Relaxed crystal structures

TaS (P63/mmc), relaxed in r2SCAN+rVV10:
{"group": "P6_3/mmc", "cell": {"a": 3.239, "c": 6.68}, "sites": [["Ta", "2a", 0, 0, 0], ["S", "2c", "1/3", "2/3", 0.25]]}

NbSe (P63/mmc), relaxed in r2SCAN+rVV10:
{"group": "P6_3/mmc", "cell": {"a": 3.418, "c": 6.983}, "sites": [["Nb", "2a", 0, 0, 0], ["Se", "2c", "1/3", "2/3", 0.25]]}

ZrS (P63/mmc), relaxed in r2SCAN+rVV10:
{"group": "P6_3/mmc", "cell": {"a": 3.391, "c": 7.059}, "sites": [["Zr", "2a", 0, 0, 0], ["S", "2c", "1/3", "2/3", 0.25]]}
